Relaxed structures from a DFT study of these cases:
- an O vacancy with added F near the interface of amorphous HfO2 on amorphous InGaZnO4
- an O vacancy near the interface of amorphous HfO2 on amorphous InGaZnO4

They can include metastable forms and reference structures, such as a clean host or a free molecule. Learned potentials proposed many of the starting structures, and made any amorphous part.

A periodic cell (Ga20Hf40In20O159Zn20, charge +2), relaxed in r2SCAN:
259
Lattice="11 0 0 0 11 0 0 0 26.3517" pbc="T T T"
O 7.87 1.051 0.062
O 6.052 8.405 0.092
In 1.722 9.329 0.229
O 4.373 5.707 0.434
O 5.189 0.094 0.467
Ga 0.868 4.351 0.712
O 3.44 8.284 0.666
In 9.534 2.163 0.892
O 10.374 5.6 0.868
Zn 5.255 2.025 0.999
O 0.219 7.972 1.125
O 7.623 9.782 1.536
Zn 6.995 7.511 1.56
O 7.189 5.438 1.673
In 4.862 9.582 1.826
In 1.903 1.063 1.909
In 9.706 9.586 1.851
O 0.766 10.308 1.858
O 0.766 2.858 1.979
O 1.847 5.388 1.98
Zn 7.279 0.599 2.095
O 3.68 2.181 2.201
Ga 9.003 5.516 2.225
In 3.635 6.635 2.173
O 8.792 7.464 2.294
O 6.618 2.425 2.396
Ga 0.667 6.797 2.487
O 9.27 0.85 2.631
O 9.23 3.668 2.633
O 5.374 7.752 2.753
O 3.228 10.473 2.829
Zn 2.97 3.811 2.869
Zn 6.188 4.228 2.861
O 2.005 7.841 3.161
O 5.861 10.86 3.435
O 4.533 4.943 3.477
O 10.47 5.944 3.635
Ga 1.656 9.644 3.574
Zn 4.26 0.968 3.712
In 0.12 3.863 3.774
Zn 8.154 2.481 3.861
O 10.341 9.307 3.925
O 1.246 0.643 4.096
O 7.698 5.968 4.516
In 9.124 7.625 4.487
In 10.207 0.392 4.57
O 2.019 4.014 4.562
In 5.832 7.141 4.685
Ga 6.833 10.37 4.887
O 3.736 6.911 5.011
O 7.281 8.635 5.026
O 6.809 3.266 5.098
O 8.182 0.668 5.229
O 10.182 2.637 5.151
O 3.78 1.734 5.412
In 3.647 4.876 5.514
O 2.122 9.5 5.452
Ga 7.291 4.828 5.912
In 2.058 0.65 6.088
Zn 5.458 2.183 6.088
Ga 3.063 8.101 6.185
O 5.679 5.649 6.341
O 6.03 0.095 6.413
O 9.936 7.571 6.439
O 10.976 10.772 6.485
Zn 0.419 8.851 6.684
Ga 10.628 3.06 6.885
O 4.75 8.587 6.872
Ga 7.766 1.006 7.071
O 0.146 4.774 7.246
O 8.374 4.953 7.41
O 1.823 7.519 7.403
O 3.247 4.579 7.521
Ga 9.853 6.087 7.454
O 0.983 1.942 7.594
Ga 4.912 10.251 7.609
O 9.211 2.18 7.747
Zn 5.612 7.046 7.693
O 6.49 2.256 7.751
O 3.192 10.886 7.81
Zn 1.721 5.702 8.044
O 8.497 10.652 8.1
In 10.454 0.422 8.431
O 7.159 7.377 8.814
O 0.72 9.62 8.831
In 7.853 3.47 8.948
Zn 1.968 2.414 9.112
Ga 4.2 4.613 9.125
O 4.57 6.556 9.247
O 10.498 6.603 9.185
O 5.772 10.566 9.217
In 7.649 9.258 9.279
Ga 2.464 10.119 9.343
Zn 5.491 1.658 9.439
O 3.824 2.781 9.534
O 6.049 4.444 9.674
Ga 0.084 8.262 9.896
O 2.476 5.585 10.033
O 3.781 9.113 10.177
O 9.38 3.908 10.314
O 2.022 0.548 10.384
O 10.089 0.872 10.449
O 7.233 2.068 10.405
O 9.429 8.822 10.444
In 6.399 6.323 10.471
Ga 3.328 7.294 10.52
Ga 9.78 5.65 10.605
O 1.266 3.007 10.881
O 1.511 8.015 11.075
Ga 5.157 10.22 11.162
In 8.271 0.52 11.275
O 7.1 9.743 11.34
O 5.01 1.095 11.411
O 8.269 6.294 11.442
Ga 1.827 4.678 11.53
Zn 0.555 0.279 11.634
In 3.15 1.964 11.593
O 0.11 5.326 11.837
O 4.759 6.792 11.88
Zn 6.337 2.636 12.063
In 10.347 3.164 12.068
O 3.476 4.021 12.116
In 8.847 8.24 12.377
O 10.861 9.701 12.582
O 4.628 9.654 12.836
Ga 4.566 5.227 12.861
Ga 1.034 8.192 12.937
O 7.464 1.273 13.032
O 10.666 1.412 13.116
O 6.181 4.288 13.06
O 2.48 0.904 13.271
O 2.066 6.528 13.354
O 10.44 7.307 13.402
O 1.123 3.729 13.534
Zn 7.854 5.586 13.53
Zn 5.654 8.239 13.52
O 7.366 7.527 13.588
O 9.459 4.391 13.789
Hf 0.241 5.545 14.095
Zn 3.334 10.28 14.103
Zn 10.209 10.652 14.055
Hf 1.31 1.988 14.503
O 1.908 8.8 14.533
O 4.316 5.5 14.682
Hf 7.127 0.98 14.937
O 5.421 2.234 15.196
Hf 2.977 7.083 15.203
O 4.731 8.14 15.27
O 8.759 10.809 15.292
O 0.506 0.203 15.474
Hf 5.655 4.218 15.45
O 7.38 5.097 15.456
O 8.234 2.334 15.849
O 1.649 5.601 15.783
O 10.183 5.918 15.826
O 5.842 10.741 15.841
O 2.709 2.506 15.889
O 10.9 2.682 15.895
O 3.148 10.682 16.006
Hf 9.153 4.209 16.143
Hf 9.837 1.071 16.569
Hf 4.326 1.178 16.636
Hf 1.28 9.706 16.732
Hf 5.78 8.925 16.84
O 7.466 7.951 16.945
O 2.344 7.851 17.046
O 10.741 8.211 17.088
O 5.426 4.342 17.37
Hf 0.546 6.368 17.392
Hf 1.704 3.324 17.528
O 10.847 4.298 17.616
O 10.444 10.572 17.792
O 8.274 4.64 17.888
O 5.016 7.365 17.945
O 5.79 1.462 18.03
Hf 6.728 6.088 18.236
Hf 9.008 8.719 18.15
O 9.29 1.937 18.299
O 3.419 2.278 18.294
O 2.194 10.287 18.35
O 2.068 5.139 18.528
O 5.022 9.915 18.52
O 7.905 10.375 18.491
O 0.969 1.987 18.725
Hf 3.493 8.488 19.057
Hf 5.195 3.203 19.18
Hf 9.796 3.743 19.289
O 10.551 6.133 19.276
O 8.088 7.194 19.251
Hf 6.279 0.238 19.745
Hf 9.667 0.382 19.659
O 1.624 7.779 19.672
Hf 2.51 0.829 19.751
O 5.808 5.285 19.757
O 9.959 9.015 19.946
O 6.813 2.491 20.17
O 4.528 1.258 20.378
Hf 1.348 5.774 20.357
O 8.574 4.75 20.48
O 0.507 0.167 20.633
O 2.963 9.919 20.621
O 0.363 4.051 20.707
O 4.229 7.59 20.673
O 9.665 2.185 20.756
O 4.134 3.812 20.797
O 8.082 0.14 20.887
Hf 9.237 6.629 20.931
Hf 0.752 9.119 21.07
O 2.239 2.014 21.412
O 5.965 9.908 21.434
Hf 4.646 5.704 21.62
O 0.132 7.021 21.731
Hf 7.525 3.532 21.757
Hf 0.343 2.253 21.892
O 7.923 7.81 21.87
O 2.512 5.911 21.972
Hf 4.11 2.329 22.337
O 6.497 5.191 22.298
Hf 4.165 9.217 22.274
Hf 7.885 9.762 22.392
O 2.065 8.668 22.602
O 10.073 9.552 22.555
O 4.009 0.219 22.841
O 8.938 5.583 22.828
O 6.148 2.417 22.878
O 5.076 7.379 23.092
O 4.136 4.288 23.215
O 8.712 2.876 23.264
O 0.587 0.822 23.45
O 0.402 3.412 23.523
Hf 1.521 6.941 23.455
Hf 7.239 6.713 23.564
O 8.504 0.104 24.004
O 7.241 8.757 24.107
O 3.26 2.119 24.304
Hf 9.681 4.415 24.36
Hf 10.387 10.416 24.376
O 3.95 9.263 24.505
O 6.111 0.302 24.561
Hf 7.304 1.984 24.585
O 0.077 6.02 24.591
O 2.944 6.334 24.699
Hf 4.117 0.24 24.874
O 5.885 5.837 24.887
O 0.6 8.626 24.884
Hf 1.194 2.057 25.007
Hf 3.994 4.342 25.186
O 8.491 6.341 25.234
Hf 4.574 7.417 25.314
O 8.232 3.598 25.618
O 5.568 3.064 25.732
Hf 7.262 10.023 25.788
O 10.787 0.793 25.92
O 10.739 3.334 25.923
Hf 10.151 7.276 25.872
O 9.29 9.249 25.908
O 2.252 3.69 26.01
O 2.377 0.395 26.114
Zn 6.844 4.82 26.236

A periodic cell (Ga20Hf40In20O159Zn20, charge +2), relaxed in r2SCAN:
259
Lattice="11 0 0 0 11 0 0 0 26.3517" pbc="T T T"
O 7.925 1.03 0.059
O 6.117 8.384 0.054
In 1.772 9.323 0.232
O 4.419 5.708 0.441
O 5.225 0.085 0.463
Ga 0.905 4.358 0.711
O 3.494 8.285 0.674
O 10.379 5.573 0.82
In 9.566 2.171 0.91
Zn 5.289 2.018 1.018
O 0.272 7.95 1.112
O 7.638 9.774 1.526
Zn 7.042 7.525 1.562
O 7.223 5.441 1.695
In 4.9 9.593 1.841
In 9.736 9.595 1.84
O 0.801 10.3 1.839
In 1.923 1.065 1.913
O 0.8 2.872 1.982
O 1.882 5.409 1.958
Zn 7.323 0.594 2.105
O 3.704 2.183 2.191
Ga 9.045 5.511 2.208
In 3.685 6.636 2.195
O 8.846 7.468 2.267
O 6.665 2.421 2.405
Ga 0.716 6.807 2.497
O 9.324 0.801 2.592
O 9.255 3.657 2.644
O 5.429 7.763 2.741
O 3.25 10.483 2.817
Zn 2.989 3.808 2.862
Zn 6.237 4.227 2.904
O 2.043 7.855 3.163
O 5.879 10.87 3.427
O 4.556 4.935 3.457
O 10.499 5.94 3.608
Ga 1.675 9.656 3.568
Zn 4.277 0.972 3.713
In 0.145 3.862 3.787
Zn 8.163 2.51 3.914
O 10.394 9.3 3.905
O 1.255 0.664 4.075
In 10.212 0.392 4.545
O 2.043 4.07 4.544
O 7.735 5.996 4.532
In 9.17 7.632 4.478
In 5.896 7.206 4.698
O 3.803 6.96 4.946
Ga 6.847 10.409 4.894
O 7.344 8.688 4.993
O 10.177 2.636 5.142
O 6.777 3.339 5.094
O 8.172 0.739 5.192
O 3.772 1.763 5.387
O 2.186 9.539 5.427
In 3.692 4.932 5.476
Ga 7.293 4.879 5.941
In 2.075 0.661 6.074
Zn 5.426 2.237 6.097
Ga 3.119 8.131 6.138
O 6.003 0.146 6.39
O 5.712 5.749 6.363
O 9.962 7.549 6.43
O 0.007 10.727 6.417
Zn 0.461 8.812 6.67
Ga 10.601 3.046 6.888
O 4.781 8.636 6.859
Ga 7.721 1.032 7.064
O 0.134 4.76 7.217
O 1.855 7.484 7.288
O 3.292 4.59 7.458
O 8.356 4.98 7.452
Ga 9.857 6.083 7.469
O 0.957 1.92 7.564
Ga 4.926 10.289 7.631
O 9.169 2.184 7.737
Zn 5.659 7.133 7.74
O 6.452 2.296 7.757
O 3.197 10.921 7.824
Zn 1.732 5.683 7.943
O 8.449 10.551 7.889
In 10.398 0.342 8.303
O 0.745 9.556 8.788
O 7.106 7.533 8.941
In 7.827 3.485 8.98
Zn 1.917 2.368 9.113
Ga 4.186 4.661 9.092
O 4.538 6.604 9.238
O 10.493 6.574 9.196
O 5.766 10.638 9.243
Zn 5.413 1.71 9.449
In 7.696 9.418 9.393
Ga 2.45 10.154 9.354
O 3.744 2.858 9.548
O 6.014 4.492 9.703
O 2.428 5.634 9.924
Ga 0.083 8.245 9.898
O 3.77 9.182 10.224
O 9.943 0.581 10.252
O 1.938 0.582 10.37
O 7.173 2.103 10.421
O 9.336 3.934 10.367
In 6.337 6.386 10.517
Ga 3.306 7.348 10.516
O 9.423 8.709 10.482
Ga 9.709 5.69 10.633
O 1.141 3.019 10.871
O 1.502 8.023 11.089
Ga 5.157 10.316 11.211
Ga 1.731 4.72 11.344
O 4.851 1.175 11.393
O 7.125 9.904 11.423
Zn 0.388 0.289 11.527
In 8.319 0.738 11.491
O 8.203 6.298 11.502
In 2.989 2.016 11.65
O 0.089 5.39 11.863
O 4.656 6.831 11.886
Zn 6.165 2.78 11.969
In 10.269 3.283 12.203
O 3.277 4.092 12.164
In 8.816 8.263 12.421
O 10.858 9.728 12.607
O 10.065 1.316 12.794
Ga 4.377 5.307 12.912
O 4.6 9.803 12.916
Ga 1.012 8.23 12.958
O 7.136 1.451 13.055
O 5.996 4.351 13.077
O 2.184 0.996 13.294
O 2.059 6.604 13.391
Zn 7.683 5.642 13.537
O 10.417 7.352 13.472
O 7.292 7.599 13.602
O 0.9 3.655 13.653
Zn 5.624 8.404 13.65
O 9.337 4.514 13.801
Zn 10.074 10.686 14.016
Hf 0.245 5.603 14.134
Zn 3.179 10.417 14.071
O 1.881 8.879 14.56
Hf 1.213 2.02 14.761
O 4.216 5.514 14.755
Hf 6.873 1.02 14.905
Hf 2.986 7.2 15.236
O 8.523 10.827 15.176
O 5.152 2.174 15.367
O 4.775 8.155 15.395
O 0.265 0.227 15.5
Hf 5.505 4.167 15.494
O 7.238 5.059 15.45
O 10.442 2.614 15.664
O 1.622 5.759 15.769
O 5.712 10.671 15.835
O 7.913 2.334 15.931
O 10.157 5.857 15.878
Hf 9.033 4.189 16.017
O 2.863 10.907 15.964
O 2.408 2.765 16.089
Hf 9.53 1.052 16.517
Hf 1.183 9.739 16.738
Hf 4.365 0.901 16.88
O 7.531 7.714 16.931
Hf 5.944 8.947 16.982
O 2.357 7.95 17.088
O 10.714 8.187 17.096
O 5.403 4.366 17.425
Hf 0.528 6.343 17.39
O 10.98 4.171 17.585
O 10.172 10.544 17.758
Hf 1.83 3.354 17.896
O 8.325 4.621 17.865
O 5.936 1.486 18.099
O 5.112 7.49 18.093
Hf 6.793 6.055 18.204
Hf 8.966 8.659 18.168
O 9.252 1.907 18.324
O 7.394 9.988 18.285
O 4.673 10.153 18.27
O 3.482 2.161 18.402
O 1.979 10.308 18.411
O 2.154 5.267 18.577
O 0.935 1.906 18.911
Hf 3.455 8.514 19.036
Hf 5.303 3.207 19.234
Hf 9.829 3.706 19.235
O 10.565 6.094 19.268
O 8.12 7.153 19.306
Hf 9.948 0.425 19.666
O 1.624 7.802 19.706
Hf 6.379 0.289 19.759
O 5.866 5.273 19.772
Hf 2.59 0.764 19.852
O 10.012 9.101 19.904
O 6.896 2.49 20.256
O 4.633 1.249 20.446
O 8.616 4.699 20.445
Hf 1.377 5.826 20.394
O 0.457 4.051 20.642
O 3.064 9.9 20.61
O 8.229 0.047 20.672
O 4.236 7.593 20.677
O 0.631 0.151 20.779
O 9.749 2.195 20.791
O 4.167 3.809 20.794
Hf 9.261 6.547 20.945
Hf 0.749 9.094 21.119
O 2.326 2.022 21.447
O 6.057 9.92 21.414
Hf 4.687 5.71 21.597
O 0.141 7.016 21.747
Hf 7.622 3.573 21.831
Hf 0.43 2.309 21.912
O 8.015 7.791 21.886
O 2.545 5.907 21.998
O 6.532 5.213 22.294
Hf 4.235 9.194 22.274
Hf 7.971 9.755 22.345
Hf 4.193 2.332 22.36
O 2.124 8.66 22.598
O 10.134 9.542 22.555
O 4.064 0.202 22.845
O 8.945 5.484 22.808
O 6.222 2.445 22.912
O 5.136 7.38 23.091
O 4.189 4.292 23.217
O 8.78 2.863 23.334
O 0.626 0.849 23.464
O 0.467 3.451 23.535
Hf 1.574 6.944 23.484
Hf 7.266 6.72 23.57
O 8.551 0.108 23.955
O 7.299 8.781 24.062
O 3.326 2.119 24.316
Hf 9.721 4.421 24.419
Hf 10.424 10.44 24.386
O 3.994 9.246 24.508
O 6.154 0.312 24.568
Hf 7.348 1.991 24.621
O 0.11 6.033 24.585
O 2.985 6.325 24.712
Hf 4.159 0.226 24.878
O 5.926 5.828 24.893
O 0.644 8.635 24.882
Hf 1.248 2.05 25.021
Hf 4.037 4.337 25.188
O 8.54 6.345 25.198
Hf 4.617 7.408 25.338
O 8.271 3.604 25.679
O 5.613 3.067 25.755
Hf 7.294 10.018 25.775
O 10.83 0.784 25.928
O 10.787 3.309 25.926
Hf 10.188 7.29 25.87
O 9.327 9.258 25.899
O 2.292 3.695 26.01
O 2.416 0.395 26.106
Zn 6.848 4.808 26.272

A periodic cell (Ga20Hf40In20O159Zn20, charge +1, net moment 1 μB), relaxed in r2SCAN:
259
Lattice="11 0 0 0 11 0 0 0 26.3517" pbc="T T T"
O 7.871 1.057 0.049
O 6.059 8.413 0.072
In 1.718 9.351 0.22
O 4.363 5.735 0.443
O 5.179 0.108 0.469
Ga 0.861 4.372 0.717
O 3.435 8.306 0.679
In 9.52 2.182 0.902
O 10.367 5.623 0.874
Zn 5.252 2.042 1.01
O 0.213 7.998 1.115
O 7.616 9.796 1.525
Zn 7.003 7.546 1.568
O 7.188 5.46 1.693
In 4.848 9.605 1.834
O 0.763 10.328 1.849
In 1.896 1.08 1.925
In 9.702 9.616 1.855
O 0.769 2.882 1.988
O 1.846 5.412 1.971
Zn 7.279 0.614 2.089
O 3.678 2.192 2.204
Ga 9.001 5.54 2.241
In 3.64 6.652 2.208
O 8.802 7.493 2.298
O 6.64 2.443 2.382
Ga 0.661 6.813 2.47
O 9.277 0.849 2.624
O 9.229 3.685 2.648
O 5.386 7.781 2.756
O 3.216 10.49 2.84
Zn 2.958 3.823 2.864
Zn 6.208 4.238 2.901
O 1.991 7.86 3.152
O 5.857 10.886 3.422
O 4.528 4.938 3.457
O 10.472 5.963 3.632
Ga 1.63 9.657 3.577
Zn 4.249 0.981 3.727
In 0.12 3.883 3.791
Zn 8.154 2.501 3.886
O 10.365 9.332 3.922
O 1.237 0.676 4.096
O 7.717 6.007 4.529
In 9.156 7.647 4.505
In 10.209 0.413 4.592
O 2.021 4.055 4.558
In 5.856 7.207 4.707
Ga 6.846 10.417 4.87
O 3.748 6.928 4.952
O 7.321 8.69 4.997
O 6.782 3.326 5.076
O 8.183 0.728 5.216
O 10.183 2.667 5.172
O 3.774 1.764 5.414
O 2.121 9.52 5.436
In 3.677 4.897 5.495
Ga 7.302 4.866 5.929
In 2.05 0.671 6.093
Zn 5.451 2.218 6.105
Ga 3.072 8.114 6.136
O 5.695 5.707 6.332
O 6.024 0.143 6.374
O 9.956 7.576 6.455
O 10.987 10.785 6.498
Zn 0.435 8.861 6.741
O 4.782 8.601 6.788
Ga 10.631 3.086 6.913
Ga 7.767 1.023 7.084
O 0.142 4.802 7.282
O 8.377 4.955 7.429
O 1.858 7.52 7.37
O 3.295 4.577 7.492
Ga 9.841 6.114 7.508
O 0.993 1.966 7.595
Ga 4.917 10.262 7.56
Zn 5.637 7.095 7.701
O 9.215 2.194 7.764
O 6.499 2.282 7.754
O 3.185 10.861 7.771
Zn 1.756 5.7 8.009
O 8.509 10.626 8.034
In 10.44 0.431 8.456
O 7.181 7.413 8.817
O 0.722 9.62 8.85
In 7.86 3.458 9
Zn 2.001 2.386 9.121
Ga 4.231 4.618 9.116
O 4.579 6.569 9.22
O 10.454 6.66 9.229
O 5.764 10.579 9.151
In 7.64 9.312 9.311
Ga 2.475 10.129 9.33
Zn 5.518 1.609 9.457
O 3.856 2.794 9.537
O 6.072 4.464 9.726
O 2.493 5.554 9.971
Ga 0.065 8.309 9.978
O 3.78 9.123 10.176
O 2.073 0.593 10.338
O 7.284 1.989 10.423
O 9.353 3.973 10.365
O 10.085 0.906 10.459
In 6.406 6.378 10.486
Ga 3.326 7.288 10.498
O 9.424 8.909 10.53
Ga 9.761 5.716 10.668
O 1.253 2.995 10.89
O 1.54 7.946 11.057
Ga 5.105 10.188 11.207
O 6.967 9.693 11.322
In 8.31 0.432 11.437
O 4.993 1.065 11.399
Ga 1.815 4.679 11.459
O 8.258 6.368 11.495
Zn 0.594 0.364 11.599
In 3.175 1.993 11.611
O 4.724 6.79 11.843
O 0.134 5.346 11.853
Zn 6.36 2.674 12.013
In 10.327 3.187 12.088
O 3.431 4.05 12.136
In 8.771 8.342 12.501
O 0.222 9.798 12.615
Ga 4.541 5.259 12.86
O 4.549 9.631 12.892
Ga 1.107 8.2 12.954
O 7.356 1.327 13.069
O 10.619 1.435 13.14
O 6.144 4.291 13.064
O 2.495 0.963 13.298
O 2.1 6.573 13.403
O 10.464 7.365 13.392
Zn 7.825 5.593 13.531
O 1.081 3.732 13.593
O 7.286 7.49 13.645
Zn 5.629 8.3 13.668
O 9.451 4.43 13.798
Zn 10.124 10.6 13.945
Hf 0.263 5.585 14.1
Zn 3.279 10.31 14.139
Hf 1.257 1.975 14.514
O 4.321 5.528 14.687
O 1.911 8.782 14.659
Hf 7.053 0.996 14.954
O 5.353 2.246 15.247
Hf 3.02 7.114 15.276
O 8.685 10.815 15.257
O 4.757 8.168 15.428
O 0.407 0.176 15.476
Hf 5.631 4.223 15.451
O 7.37 5.064 15.464
O 1.655 5.625 15.807
O 10.189 5.912 15.837
O 5.756 10.748 15.842
O 8.195 2.341 15.853
O 2.647 2.489 15.932
O 10.863 2.677 15.936
O 3.043 10.721 16.037
Hf 9.146 4.211 16.126
Hf 9.761 1.061 16.529
Hf 4.281 1.154 16.675
Hf 1.25 9.678 16.691
O 7.482 7.748 16.93
Hf 5.912 9.017 17.005
O 2.352 7.836 17.13
O 10.723 8.194 17.086
O 5.401 4.395 17.379
Hf 0.541 6.359 17.399
Hf 1.649 3.279 17.556
O 10.822 4.293 17.651
O 10.203 10.534 17.781
O 8.267 4.617 17.899
O 5.797 1.52 18.033
O 5.082 7.482 18.079
Hf 8.954 8.658 18.13
Hf 6.737 6.089 18.214
O 9.23 1.897 18.311
O 3.38 2.265 18.332
O 7.433 10.033 18.255
O 2.018 10.264 18.387
O 2.052 5.106 18.549
O 4.784 10.08 18.475
O 0.895 1.92 18.747
Hf 3.452 8.509 19.051
Hf 5.18 3.24 19.189
Hf 9.739 3.702 19.281
O 10.544 6.162 19.294
O 8.084 7.169 19.292
Hf 6.231 0.252 19.683
Hf 9.812 0.389 19.665
O 1.617 7.761 19.712
Hf 2.51 0.802 19.764
O 5.787 5.295 19.769
O 9.958 9.072 19.908
O 6.793 2.522 20.193
O 4.523 1.271 20.396
Hf 1.331 5.758 20.357
O 8.569 4.735 20.498
O 2.947 9.92 20.631
O 8.098 0.041 20.659
O 0.552 0.172 20.703
O 0.326 4.051 20.707
O 4.207 7.619 20.701
O 9.673 2.156 20.782
O 4.112 3.832 20.807
Hf 9.229 6.609 20.948
Hf 0.748 9.099 21.072
O 2.236 2.035 21.399
O 5.959 9.944 21.429
Hf 4.628 5.73 21.608
Hf 7.483 3.573 21.778
O 0.112 7.036 21.751
Hf 0.348 2.282 21.905
O 7.926 7.827 21.868
O 2.491 5.911 21.978
Hf 4.096 2.344 22.339
O 6.475 5.234 22.307
Hf 4.16 9.225 22.279
Hf 7.882 9.785 22.331
O 10.065 9.582 22.532
O 2.062 8.672 22.612
O 3.993 0.231 22.845
O 8.912 5.599 22.845
O 6.128 2.435 22.894
O 5.073 7.409 23.112
O 4.127 4.305 23.222
O 8.686 2.912 23.272
O 0.586 0.846 23.462
O 0.386 3.436 23.538
Hf 1.51 6.947 23.457
Hf 7.22 6.753 23.575
O 8.49 0.147 23.945
O 7.247 8.804 24.071
O 3.246 2.136 24.305
Hf 9.665 4.434 24.374
Hf 10.363 10.443 24.36
O 3.93 9.281 24.522
O 6.097 0.325 24.567
Hf 7.291 2.005 24.591
O 0.06 6.039 24.599
O 2.931 6.345 24.704
Hf 4.104 0.258 24.876
O 5.873 5.852 24.896
O 0.584 8.65 24.878
Hf 1.183 2.071 25.022
Hf 3.987 4.36 25.189
O 8.472 6.376 25.245
Hf 4.556 7.43 25.334
O 8.22 3.619 25.637
O 5.558 3.081 25.741
Hf 7.247 10.038 25.775
O 10.767 0.809 25.916
O 10.727 3.35 25.937
Hf 10.139 7.305 25.871
O 9.274 9.278 25.888
O 2.242 3.709 26.011
O 2.365 0.421 26.118
Zn 6.832 4.847 26.256
